Relaxed structures from a DFT study of these cases:
- a 2-atom Sb cluster on TiN(111), with a full layer of NH in the places of the next N
- a single Sb adatom on TiN(111), with a full layer of NH in the places of the next N
- a 3-atom Sb cluster on TiN(111), with a full layer of NH in the places of the next N
- a 4-atom Sb cluster on TiN(111), with a full layer of NH in the places of the next N
- a 5-atom Sb cluster on TiN(111), with a full layer of NH in the places of the next N
- a 6-atom Sb cluster on TiN(111), with a full layer of NH in the places of the next N

They can include metastable forms and reference structures, such as a clean host or a free molecule. Learned potentials proposed many of the starting structures, and made any amorphous part.

A slab (H12N48O12Sb4Ti48), relaxed in r2SCAN+rVV10 with the first 48 atoms held:
124
Lattice="10.3475 0 0 -5.1737 8.9612 0 0 0 28.9" pbc="T T F"
O 1.725 0 2
O 6.898 0 2
O -0.862 1.494 2
O 4.311 1.494 2
O 1.725 2.987 2
O 6.898 2.987 2
O -0.862 4.481 2
O 4.311 4.481 2
O -3.449 5.974 2
O 1.725 5.974 2
O -0.862 7.468 2
O 4.311 7.468 2
Ti 3.449 0 2.95
Ti 8.623 0 2.95
Ti 0.862 1.494 2.95
Ti 6.036 1.494 2.95
Ti -1.725 2.987 2.95
Ti 3.449 2.987 2.95
Ti 0.862 4.481 2.95
Ti 6.036 4.481 2.95
Ti -1.725 5.974 2.95
Ti 3.449 5.974 2.95
Ti -4.312 7.468 2.95
Ti 0.862 7.468 2.95
N 0 0 4.17
N 5.174 0 4.17
N 2.587 1.494 4.17
N 7.761 1.494 4.17
N 0 2.987 4.17
N 5.174 2.987 4.17
N -2.587 4.481 4.17
N 2.587 4.481 4.17
N 0 5.974 4.17
N 5.174 5.974 4.17
N -2.587 7.468 4.17
N 2.587 7.468 4.17
Ti 1.725 0 5.389
Ti 6.898 0 5.389
Ti -0.862 1.494 5.389
Ti 4.311 1.494 5.389
Ti 1.725 2.987 5.389
Ti 6.898 2.987 5.389
Ti -0.862 4.481 5.389
Ti 4.311 4.481 5.389
Ti -3.449 5.974 5.389
Ti 1.725 5.974 5.389
Ti -0.862 7.468 5.389
Ti 4.311 7.468 5.389
N 3.449 0 6.606
N 8.623 0 6.606
N 0.862 1.494 6.606
N 6.036 1.494 6.606
N -1.724 2.987 6.606
N 3.449 2.987 6.606
N 0.862 4.481 6.606
N 6.036 4.48 6.606
N -1.724 5.974 6.606
N 3.449 5.974 6.606
N -4.311 7.467 6.606
N 0.862 7.468 6.606
Ti 0.001 0 7.823
Ti 5.173 -0.001 7.823
Ti 2.586 1.493 7.824
Ti 7.761 1.493 7.823
Ti 0.001 2.987 7.823
Ti 5.173 2.988 7.823
Ti -2.587 4.481 7.823
Ti 2.587 4.481 7.823
Ti 0 5.975 7.823
Ti 5.174 5.973 7.823
Ti -2.587 7.468 7.823
Ti 2.586 7.467 7.823
N 1.724 0 9.048
N -0.86 1.494 9.045
N 4.31 1.494 9.045
N 1.724 2.987 9.048
N 6.897 2.989 9.045
N -0.861 4.482 9.045
N 4.312 4.481 9.048
N -3.449 5.974 9.048
N 1.724 5.975 9.048
N -0.862 7.468 9.048
N 4.312 7.466 9.045
N 1.724 8.96 9.045
Ti 3.447 0.001 10.277
Ti 8.623 -0.001 10.273
Ti 0.86 1.494 10.284
Ti 6.035 1.494 10.272
Ti -1.724 2.988 10.272
Ti 3.447 2.987 10.277
Ti 0.863 4.483 10.277
Ti 6.037 4.479 10.284
Ti -1.723 5.976 10.277
Ti 3.451 5.973 10.276
Ti -4.311 7.466 10.277
Ti 0.864 7.47 10.284
N 5.173 0.002 11.348
N 7.761 1.494 11.33
N -0.002 2.989 11.347
N 5.173 2.985 11.347
N -2.585 4.48 11.348
N 2.587 4.481 11.348
N -2.587 7.468 11.349
N 2.589 7.468 11.347
N 5.172 8.96 11.348
N 2.587 1.494 11.351
N 0 5.974 11.351
N 5.173 5.974 11.351
H 7.76 1.494 12.345
H 5.159 0.029 12.363
H 2.587 1.495 12.366
H -0.013 3.018 12.363
H 5.155 2.961 12.363
H -2.554 4.481 12.363
H 2.587 4.482 12.363
H 0.001 5.976 12.366
H 5.174 5.975 12.366
H -2.586 7.469 12.364
H 2.62 7.465 12.363
H 5.158 8.934 12.363
Sb 6.974 0.068 14.864
Sb 9.395 1.525 14.862
Sb 6.923 2.893 14.865
Sb 7.766 1.495 17.181

A slab (H12N48O12Sb4Ti48, net moment 0.1 μB), relaxed in RPBE with the first 48 atoms held:
124
Lattice="10.3475 0 0 -5.1737 8.9612 0 0 0 28.9" pbc="T T F"
O 1.725 0 2
O 6.898 0 2
O -0.862 1.494 2
O 4.311 1.494 2
O 1.725 2.987 2
O 6.898 2.987 2
O -0.862 4.481 2
O 4.311 4.481 2
O -3.449 5.974 2
O 1.725 5.974 2
O -0.862 7.468 2
O 4.311 7.468 2
Ti 3.449 0 2.95
Ti 8.623 0 2.95
Ti 0.862 1.494 2.95
Ti 6.036 1.494 2.95
Ti -1.725 2.987 2.95
Ti 3.449 2.987 2.95
Ti 0.862 4.481 2.95
Ti 6.036 4.481 2.95
Ti -1.725 5.974 2.95
Ti 3.449 5.974 2.95
Ti -4.312 7.468 2.95
Ti 0.862 7.468 2.95
N 0 0 4.17
N 5.174 0 4.17
N 2.587 1.494 4.17
N 7.761 1.494 4.17
N 0 2.987 4.17
N 5.174 2.987 4.17
N -2.587 4.481 4.17
N 2.587 4.481 4.17
N 0 5.974 4.17
N 5.174 5.974 4.17
N -2.587 7.468 4.17
N 2.587 7.468 4.17
Ti 1.725 0 5.389
Ti 6.898 0 5.389
Ti -0.862 1.494 5.389
Ti 4.311 1.494 5.389
Ti 1.725 2.987 5.389
Ti 6.898 2.987 5.389
Ti -0.862 4.481 5.389
Ti 4.311 4.481 5.389
Ti -3.449 5.974 5.389
Ti 1.725 5.974 5.389
Ti -0.862 7.468 5.389
Ti 4.311 7.468 5.389
N 3.45 0 6.639
N 8.623 0 6.639
N 0.862 1.494 6.64
N 6.037 1.493 6.639
N -1.725 2.987 6.64
N 3.449 2.987 6.638
N 0.862 4.481 6.64
N 6.036 4.481 6.637
N -1.725 5.975 6.639
N 3.449 5.974 6.638
N -4.311 7.468 6.639
N 0.862 7.468 6.64
Ti 0.001 0 7.879
Ti 5.174 0.001 7.88
Ti 2.587 1.494 7.879
Ti 7.762 1.49 7.879
Ti -0.001 2.987 7.88
Ti 5.175 2.988 7.873
Ti 2.584 4.481 7.876
Ti 7.759 4.481 7.876
Ti -0.001 5.974 7.88
Ti 5.174 5.973 7.873
Ti -2.586 7.471 7.879
Ti 2.587 7.467 7.879
N 1.725 0.001 9.123
N 6.898 0 9.123
N -0.862 1.494 9.123
N 4.311 1.492 9.119
N 1.724 2.987 9.121
N 6.899 2.987 9.117
N -0.861 4.481 9.122
N 4.311 4.481 9.114
N -3.449 5.974 9.117
N 1.724 5.974 9.121
N -0.862 7.468 9.123
N 4.311 7.469 9.118
Ti 8.619 0.005 10.386
Ti 0.863 1.49 10.384
Ti 6.032 1.5 10.375
Ti -1.725 2.993 10.379
Ti 3.452 2.986 10.367
Ti 0.871 4.481 10.384
Ti 6.033 4.481 10.372
Ti -1.725 5.971 10.379
Ti 3.452 5.975 10.37
Ti 0.865 7.471 10.382
Ti 6.032 7.463 10.37
Ti -1.73 8.956 10.389
N 5.173 0.002 11.468
N 2.587 1.494 11.468
N 7.759 1.498 11.467
N 0.001 2.988 11.468
N 5.172 2.989 11.461
N -2.588 4.482 11.464
N 2.59 4.481 11.463
N 0.001 5.974 11.467
N 5.173 5.974 11.46
N -2.589 7.464 11.467
N 2.588 7.469 11.467
N 5.171 8.959 11.468
H 5.181 0.019 12.489
H 2.612 1.532 12.489
H 7.736 1.527 12.488
H -0.004 2.989 12.489
H 5.169 3.01 12.486
H 2.647 4.475 12.485
H 7.708 4.484 12.488
H -0.005 5.973 12.488
H 5.173 5.964 12.486
H -2.619 7.431 12.49
H 2.62 7.437 12.489
H 5.173 8.925 12.489
Sb 3.947 6.157 15.547
Sb 3.839 3.344 15.648
Sb 6.653 3.255 15.554
Sb 6.76 6.068 15.656

A slab (H12N48O12Sb4Ti48), relaxed in PBEsol with the first 48 atoms held:
124
Lattice="10.3475 0 0 -5.1737 8.9612 0 0 0 28.9" pbc="T T F"
O 1.725 0 2
O 6.898 0 2
O -0.862 1.494 2
O 4.311 1.494 2
O 1.725 2.987 2
O 6.898 2.987 2
O -0.862 4.481 2
O 4.311 4.481 2
O -3.449 5.974 2
O 1.725 5.974 2
O -0.862 7.468 2
O 4.311 7.468 2
Ti 3.449 0 2.95
Ti 8.623 0 2.95
Ti 0.862 1.494 2.95
Ti 6.036 1.494 2.95
Ti -1.725 2.987 2.95
Ti 3.449 2.987 2.95
Ti 0.862 4.481 2.95
Ti 6.036 4.481 2.95
Ti -1.725 5.974 2.95
Ti 3.449 5.974 2.95
Ti -4.312 7.468 2.95
Ti 0.862 7.468 2.95
N 0 0 4.17
N 5.174 0 4.17
N 2.587 1.494 4.17
N 7.761 1.494 4.17
N 0 2.987 4.17
N 5.174 2.987 4.17
N -2.587 4.481 4.17
N 2.587 4.481 4.17
N 0 5.974 4.17
N 5.174 5.974 4.17
N -2.587 7.468 4.17
N 2.587 7.468 4.17
Ti 1.725 0 5.389
Ti 6.898 0 5.389
Ti -0.862 1.494 5.389
Ti 4.311 1.494 5.389
Ti 1.725 2.987 5.389
Ti 6.898 2.987 5.389
Ti -0.862 4.481 5.389
Ti 4.311 4.481 5.389
Ti -3.449 5.974 5.389
Ti 1.725 5.974 5.389
Ti -0.862 7.468 5.389
Ti 4.311 7.468 5.389
N 3.451 0.001 6.592
N 8.624 -0.001 6.593
N 0.862 1.493 6.593
N 6.038 1.493 6.591
N -1.724 2.986 6.593
N 3.448 2.987 6.59
N 0.86 4.481 6.592
N 6.037 4.481 6.587
N -1.724 5.976 6.592
N 3.448 5.975 6.59
N -4.31 7.469 6.591
N 0.862 7.468 6.593
Ti 0.003 0 7.801
Ti 5.176 0.001 7.801
Ti 2.586 1.493 7.799
Ti 7.764 1.486 7.798
Ti -0.001 2.987 7.8
Ti 5.175 2.988 7.784
Ti -2.587 4.481 7.789
Ti 2.581 4.481 7.79
Ti -0.001 5.974 7.799
Ti 5.175 5.973 7.783
Ti -2.583 7.475 7.797
Ti 2.586 7.468 7.798
N 1.726 0 9.018
N 6.899 0 9.018
N -0.862 1.495 9.019
N 4.309 1.488 9.007
N 1.724 2.986 9.013
N 6.9 2.987 9.002
N -0.859 4.481 9.013
N 4.31 4.481 8.995
N -3.447 5.974 9.001
N 1.724 5.975 9.012
N -0.862 7.466 9.018
N 4.309 7.474 9.007
Ti 6.028 1.504 10.231
Ti -1.726 2.998 10.246
Ti 3.456 2.986 10.22
Ti 6.03 4.481 10.233
Ti -1.726 5.964 10.244
Ti 3.457 5.976 10.22
Ti 6.028 7.458 10.229
Ti 8.612 0.012 10.264
Ti 0.866 1.489 10.253
Ti 0.882 4.481 10.254
Ti 0.867 7.473 10.25
Ti -1.736 8.95 10.266
N 5.171 0.005 11.304
N 2.59 1.495 11.304
N 7.754 1.505 11.301
N 0.003 2.989 11.303
N 5.17 2.991 11.279
N 2.597 4.481 11.291
N 7.757 4.481 11.291
N 0.003 5.973 11.302
N 5.17 5.972 11.279
N -2.593 7.456 11.301
N 2.59 7.466 11.303
N 5.171 8.956 11.304
H 5.189 0.049 12.328
H 2.665 1.591 12.328
H 7.69 1.614 12.329
H -0.016 2.99 12.328
H 5.17 3.012 12.326
H 2.739 4.48 12.317
H 7.632 4.486 12.329
H -0.013 5.973 12.327
H 5.16 5.956 12.326
H -2.658 7.341 12.329
H 2.662 7.377 12.328
H 5.191 8.898 12.328
Sb 6.823 3.104 14.691
Sb 6.834 5.871 14.688
Sb 4.048 3.117 14.768
Sb 4.059 5.881 14.763

A slab (H12N48O12Sb4Ti48), relaxed in RPBE with the first 48 atoms held:
124
Lattice="10.3475 0 0 -5.1737 8.9612 0 0 0 28.9" pbc="T T F"
O 1.725 0 2
O 6.898 0 2
O -0.862 1.494 2
O 4.311 1.494 2
O 1.725 2.987 2
O 6.898 2.987 2
O -0.862 4.481 2
O 4.311 4.481 2
O -3.449 5.974 2
O 1.725 5.974 2
O -0.862 7.468 2
O 4.311 7.468 2
Ti 3.449 0 2.95
Ti 8.623 0 2.95
Ti 0.862 1.494 2.95
Ti 6.036 1.494 2.95
Ti -1.725 2.987 2.95
Ti 3.449 2.987 2.95
Ti 0.862 4.481 2.95
Ti 6.036 4.481 2.95
Ti -1.725 5.974 2.95
Ti 3.449 5.974 2.95
Ti -4.312 7.468 2.95
Ti 0.862 7.468 2.95
N 0 0 4.17
N 5.174 0 4.17
N 2.587 1.494 4.17
N 7.761 1.494 4.17
N 0 2.987 4.17
N 5.174 2.987 4.17
N -2.587 4.481 4.17
N 2.587 4.481 4.17
N 0 5.974 4.17
N 5.174 5.974 4.17
N -2.587 7.468 4.17
N 2.587 7.468 4.17
Ti 1.725 0 5.389
Ti 6.898 0 5.389
Ti -0.862 1.494 5.389
Ti 4.311 1.494 5.389
Ti 1.725 2.987 5.389
Ti 6.898 2.987 5.389
Ti -0.862 4.481 5.389
Ti 4.311 4.481 5.389
Ti -3.449 5.974 5.389
Ti 1.725 5.974 5.389
Ti -0.862 7.468 5.389
Ti 4.311 7.468 5.389
N 3.449 0 6.639
N 8.623 0 6.639
N 0.863 1.494 6.639
N 6.036 1.494 6.639
N -1.725 2.987 6.639
N 3.449 2.987 6.639
N 0.862 4.481 6.639
N 6.036 4.481 6.639
N -1.724 5.974 6.639
N 3.449 5.974 6.639
N -4.311 7.468 6.639
N 0.862 7.468 6.639
Ti 0 0 7.881
Ti 5.173 0.001 7.881
Ti 2.587 1.494 7.882
Ti 7.76 1.493 7.881
Ti 0 2.988 7.881
Ti 5.173 2.987 7.881
Ti -2.587 4.481 7.881
Ti 2.586 4.481 7.882
Ti 0 5.975 7.882
Ti 5.174 5.974 7.882
Ti -2.587 7.468 7.882
Ti 2.587 7.468 7.881
N 1.725 0 9.122
N 6.898 0 9.121
N -0.862 1.493 9.12
N 4.312 1.494 9.123
N 1.724 2.987 9.122
N 6.898 2.987 9.12
N -0.862 4.481 9.122
N 4.311 4.481 9.122
N -3.449 5.974 9.123
N 1.725 5.974 9.122
N -0.863 7.468 9.122
N 4.311 7.468 9.122
Ti 3.449 0 10.373
Ti 8.623 0 10.371
Ti 0.862 1.494 10.371
Ti 6.037 1.494 10.373
Ti -1.725 2.987 10.37
Ti 3.449 2.987 10.372
Ti 0.862 4.48 10.373
Ti 6.036 4.481 10.372
Ti -1.725 5.974 10.373
Ti 3.449 5.974 10.374
Ti -4.312 7.468 10.372
Ti 0.862 7.468 10.372
N -0.001 0.001 11.47
N 5.174 0 11.471
N 2.586 1.494 11.47
N 7.761 1.494 11.469
N -0.001 2.986 11.47
N 5.175 2.987 11.471
N 2.587 4.48 11.471
N 7.76 4.479 11.471
N 0 5.973 11.471
N 5.174 5.974 11.471
N -2.587 7.468 11.471
N 2.586 7.468 11.471
H -0.002 0.005 12.491
H 5.178 0.003 12.491
H 2.584 1.497 12.491
H 7.763 1.497 12.489
H -0.009 2.979 12.49
H 5.179 2.992 12.491
H 2.581 4.477 12.491
H 7.763 4.465 12.491
H 0.001 5.977 12.491
H 5.177 5.974 12.491
H -2.588 7.465 12.491
H 2.589 7.478 12.491
Sb 9.643 0.771 16.448
Sb -0.895 3.627 16.389
Sb 7.074 2.035 16.469
Sb 8.767 2.195 18.774

A slab (H12N48O12Sb4Ti48), relaxed in PBEsol with the first 48 atoms held:
124
Lattice="10.3475 0 0 -5.1737 8.9612 0 0 0 28.9" pbc="T T F"
O 1.725 0 2
O 6.898 0 2
O -0.862 1.494 2
O 4.311 1.494 2
O 1.725 2.987 2
O 6.898 2.987 2
O -0.862 4.481 2
O 4.311 4.481 2
O -3.449 5.974 2
O 1.725 5.974 2
O -0.862 7.468 2
O 4.311 7.468 2
Ti 3.449 0 2.95
Ti 8.623 0 2.95
Ti 0.862 1.494 2.95
Ti 6.036 1.494 2.95
Ti -1.725 2.987 2.95
Ti 3.449 2.987 2.95
Ti 0.862 4.481 2.95
Ti 6.036 4.481 2.95
Ti -1.725 5.974 2.95
Ti 3.449 5.974 2.95
Ti -4.312 7.468 2.95
Ti 0.862 7.468 2.95
N 0 0 4.17
N 5.174 0 4.17
N 2.587 1.494 4.17
N 7.761 1.494 4.17
N 0 2.987 4.17
N 5.174 2.987 4.17
N -2.587 4.481 4.17
N 2.587 4.481 4.17
N 0 5.974 4.17
N 5.174 5.974 4.17
N -2.587 7.468 4.17
N 2.587 7.468 4.17
Ti 1.725 0 5.389
Ti 6.898 0 5.389
Ti -0.862 1.494 5.389
Ti 4.311 1.494 5.389
Ti 1.725 2.987 5.389
Ti 6.898 2.987 5.389
Ti -0.862 4.481 5.389
Ti 4.311 4.481 5.389
Ti -3.449 5.974 5.389
Ti 1.725 5.974 5.389
Ti -0.862 7.468 5.389
Ti 4.311 7.468 5.389
N 3.449 0 6.592
N 8.623 0 6.592
N 0.862 1.494 6.592
N 6.036 1.494 6.592
N -1.725 2.987 6.592
N 3.449 2.987 6.592
N 0.862 4.481 6.592
N 6.036 4.481 6.592
N -1.724 5.974 6.592
N 3.449 5.974 6.592
N -4.311 7.468 6.592
N 0.862 7.468 6.592
Ti 0.001 -0.001 7.801
Ti 5.173 0 7.802
Ti 2.587 1.493 7.802
Ti 7.76 1.493 7.802
Ti 0 2.987 7.802
Ti 5.173 2.987 7.801
Ti -2.587 4.481 7.802
Ti 2.587 4.481 7.801
Ti 0 5.975 7.801
Ti 5.173 5.974 7.801
Ti -2.587 7.468 7.802
Ti 2.587 7.467 7.801
N 1.725 0 9.014
N 6.898 -0.001 9.013
N -0.862 1.493 9.013
N 4.311 1.493 9.014
N 1.725 2.987 9.013
N 6.898 2.987 9.013
N -0.862 4.481 9.013
N 4.311 4.481 9.014
N -3.45 5.975 9.013
N 1.725 5.974 9.014
N -0.863 7.468 9.015
N 4.311 7.467 9.014
Ti 3.449 0 10.233
Ti 8.624 0.001 10.23
Ti 0.861 1.494 10.232
Ti 6.037 1.495 10.232
Ti -1.725 2.987 10.231
Ti 3.448 2.987 10.231
Ti 0.862 4.481 10.23
Ti 6.036 4.48 10.23
Ti -1.724 5.973 10.232
Ti 3.449 5.974 10.233
Ti -4.311 7.466 10.23
Ti 0.863 7.469 10.231
N 0 0 11.305
N 5.174 0 11.305
N 2.586 1.494 11.305
N 7.761 1.494 11.301
N -0.001 2.987 11.301
N 5.174 2.987 11.305
N -2.587 4.48 11.301
N 2.586 4.48 11.304
N 0 5.974 11.305
N 5.174 5.974 11.305
N -2.587 7.467 11.305
N 2.587 7.469 11.305
H 5.182 0.005 12.328
H 2.579 1.498 12.328
H 7.768 1.491 12.329
H -0.002 2.995 12.329
H 5.17 2.99 12.33
H 2.577 4.476 12.328
H 7.754 4.474 12.329
H 0.004 5.976 12.33
H 5.182 5.968 12.328
H -2.587 7.458 12.328
H 2.588 7.478 12.328
H 5.174 8.955 12.331
Sb -0.857 1.605 14.794
Sb 6.999 2.924 14.802
Sb -0.96 4.422 14.799
Sb -1.717 2.98 17.117

A slab (H12N48O12Sb5Ti48), relaxed in r2SCAN+rVV10 with the first 48 atoms held:
125
Lattice="10.3475 0 0 -5.1737 8.9612 0 0 0 28.9" pbc="T T F"
O 1.725 0 2
O 6.898 0 2
O -0.862 1.494 2
O 4.311 1.494 2
O 1.725 2.987 2
O 6.898 2.987 2
O -0.862 4.481 2
O 4.311 4.481 2
O -3.449 5.974 2
O 1.725 5.974 2
O -0.862 7.468 2
O 4.311 7.468 2
Ti 3.449 0 2.95
Ti 8.623 0 2.95
Ti 0.862 1.494 2.95
Ti 6.036 1.494 2.95
Ti -1.725 2.987 2.95
Ti 3.449 2.987 2.95
Ti 0.862 4.481 2.95
Ti 6.036 4.481 2.95
Ti -1.725 5.974 2.95
Ti 3.449 5.974 2.95
Ti -4.312 7.468 2.95
Ti 0.862 7.468 2.95
N 0 0 4.17
N 5.174 0 4.17
N 2.587 1.494 4.17
N 7.761 1.494 4.17
N 0 2.987 4.17
N 5.174 2.987 4.17
N -2.587 4.481 4.17
N 2.587 4.481 4.17
N 0 5.974 4.17
N 5.174 5.974 4.17
N -2.587 7.468 4.17
N 2.587 7.468 4.17
Ti 1.725 0 5.389
Ti 6.898 0 5.389
Ti -0.862 1.494 5.389
Ti 4.311 1.494 5.389
Ti 1.725 2.987 5.389
Ti 6.898 2.987 5.389
Ti -0.862 4.481 5.389
Ti 4.311 4.481 5.389
Ti -3.449 5.974 5.389
Ti 1.725 5.974 5.389
Ti -0.862 7.468 5.389
Ti 4.311 7.468 5.389
N 3.45 0 6.605
N 8.624 0.001 6.605
N 0.862 1.494 6.605
N 6.037 1.492 6.604
N -1.725 2.987 6.605
N 3.449 2.986 6.603
N 0.861 4.481 6.604
N 6.037 4.481 6.604
N -1.725 5.975 6.605
N 3.449 5.975 6.603
N -4.311 7.47 6.604
N 0.862 7.467 6.605
Ti 0.001 0.002 7.819
Ti 2.587 1.493 7.816
Ti 7.761 1.493 7.819
Ti -0.003 2.988 7.819
Ti 5.175 2.985 7.81
Ti -2.586 4.481 7.82
Ti 2.586 4.481 7.809
Ti -0.003 5.974 7.819
Ti 5.175 5.977 7.81
Ti -2.587 7.469 7.819
Ti 2.587 7.469 7.816
Ti 0.001 8.96 7.819
N 1.724 0 9.047
N 6.898 0.001 9.046
N -0.863 1.493 9.048
N 4.312 1.493 9.041
N 1.724 2.987 9.038
N 6.9 2.987 9.043
N -0.864 4.481 9.047
N 4.312 4.481 9.031
N -3.447 5.975 9.043
N 1.724 5.975 9.038
N -0.863 7.469 9.048
N 4.312 7.469 9.041
Ti 3.447 0.002 10.291
Ti 8.62 -0.001 10.291
Ti 0.862 1.491 10.292
Ti 6.033 1.5 10.288
Ti -1.719 2.99 10.296
Ti 3.447 2.989 10.277
Ti 0.867 4.481 10.28
Ti 6.037 4.481 10.279
Ti -1.719 5.973 10.295
Ti 3.447 5.973 10.277
Ti 0.862 7.472 10.292
Ti 6.034 7.462 10.288
N 5.173 0.004 11.346
N 2.587 1.497 11.334
N 7.759 1.495 11.347
N 0.005 2.988 11.34
N 5.171 2.991 11.323
N 2.593 4.481 11.329
N 7.759 4.481 11.344
N 0.005 5.974 11.34
N 5.171 5.971 11.323
N -2.589 7.467 11.347
N 2.587 7.465 11.334
N 5.172 8.958 11.346
H 5.128 3.029 12.347
H 5.128 5.933 12.347
H 5.163 0.024 12.364
H 7.749 1.498 12.364
H 2.611 1.565 12.354
H 0.061 2.997 12.36
H 2.588 4.481 12.354
H 7.707 4.481 12.362
H 0.061 5.965 12.36
H 2.61 7.395 12.354
H -2.598 7.463 12.364
H 5.163 8.936 12.364
Sb 4.113 2.289 14.936
Sb 1.544 3.145 14.898
Sb 5.708 4.479 14.929
Sb 1.55 5.853 14.901
Sb 4.129 6.681 14.933

A slab (H12N48O12Sb5Ti48), relaxed in r2SCAN+rVV10 with the first 48 atoms held:
125
Lattice="10.3475 0 0 -5.1737 8.9612 0 0 0 28.9" pbc="T T F"
O 1.725 0 2
O 6.898 0 2
O -0.862 1.494 2
O 4.311 1.494 2
O 1.725 2.987 2
O 6.898 2.987 2
O -0.862 4.481 2
O 4.311 4.481 2
O -3.449 5.974 2
O 1.725 5.974 2
O -0.862 7.468 2
O 4.311 7.468 2
Ti 3.449 0 2.95
Ti 8.623 0 2.95
Ti 0.862 1.494 2.95
Ti 6.036 1.494 2.95
Ti -1.725 2.987 2.95
Ti 3.449 2.987 2.95
Ti 0.862 4.481 2.95
Ti 6.036 4.481 2.95
Ti -1.725 5.974 2.95
Ti 3.449 5.974 2.95
Ti -4.312 7.468 2.95
Ti 0.862 7.468 2.95
N 0 0 4.17
N 5.174 0 4.17
N 2.587 1.494 4.17
N 7.761 1.494 4.17
N 0 2.987 4.17
N 5.174 2.987 4.17
N -2.587 4.481 4.17
N 2.587 4.481 4.17
N 0 5.974 4.17
N 5.174 5.974 4.17
N -2.587 7.468 4.17
N 2.587 7.468 4.17
Ti 1.725 0 5.389
Ti 6.898 0 5.389
Ti -0.862 1.494 5.389
Ti 4.311 1.494 5.389
Ti 1.725 2.987 5.389
Ti 6.898 2.987 5.389
Ti -0.862 4.481 5.389
Ti 4.311 4.481 5.389
Ti -3.449 5.974 5.389
Ti 1.725 5.974 5.389
Ti -0.862 7.468 5.389
Ti 4.311 7.468 5.389
N 3.448 0.001 6.606
N 8.623 0.001 6.607
N 0.862 1.493 6.608
N 6.037 1.495 6.607
N -1.724 2.987 6.607
N 3.45 2.987 6.607
N 0.863 4.479 6.606
N 6.036 4.481 6.607
N -1.725 5.974 6.605
N 3.449 5.973 6.607
N 0.863 7.468 6.604
N 6.034 7.468 6.606
Ti 0 -0.001 7.822
Ti 5.175 0.001 7.813
Ti 2.587 1.495 7.823
Ti 7.762 1.496 7.822
Ti 0 2.986 7.823
Ti 5.173 2.988 7.821
Ti -2.587 4.48 7.821
Ti 2.588 4.477 7.82
Ti 0 5.974 7.811
Ti 5.173 5.975 7.822
Ti -2.591 7.467 7.815
Ti 2.587 7.468 7.817
N 1.724 0.001 9.046
N 6.899 0.001 9.042
N 4.311 1.496 9.046
N 1.726 2.986 9.048
N 6.899 2.986 9.049
N -0.863 4.479 9.042
N 4.312 4.481 9.05
N -3.45 5.974 9.044
N 1.725 5.974 9.039
N -0.862 7.468 9.035
N 4.313 7.468 9.048
N -0.863 1.493 9.05
Ti 3.45 0.001 10.281
Ti 0.862 1.499 10.296
Ti 6.032 1.49 10.288
Ti 3.445 2.993 10.3
Ti 8.622 2.986 10.302
Ti 0.86 4.485 10.279
Ti 6.039 4.48 10.292
Ti -1.72 5.973 10.276
Ti 3.451 5.976 10.289
Ti -4.303 7.467 10.294
Ti 0.862 7.466 10.28
Ti 3.45 8.958 10.292
N 2.587 1.493 11.347
N 7.758 1.49 11.348
N -0.001 2.991 11.341
N 5.174 2.986 11.349
N -2.583 4.481 11.338
N 2.584 4.485 11.341
N 0 5.981 11.333
N 5.178 5.974 11.348
N -2.583 7.468 11.328
N 2.585 7.467 11.332
N -5.173 8.96 11.349
N 0 8.958 11.325
H -2.52 7.447 12.35
H -0.003 8.906 12.349
H 2.611 1.449 12.365
H 7.737 1.46 12.366
H 0.002 3.045 12.363
H 5.178 2.976 12.366
H -2.551 4.539 12.358
H 2.541 4.54 12.361
H -0.001 5.974 12.356
H 5.171 5.971 12.366
H 2.517 7.447 12.353
H -5.173 8.959 12.366
Sb -0.124 4.396 14.921
Sb -2.305 5.998 14.934
Sb 2.071 5.981 14.926
Sb -1.454 8.569 14.929
Sb 1.256 8.563 14.933
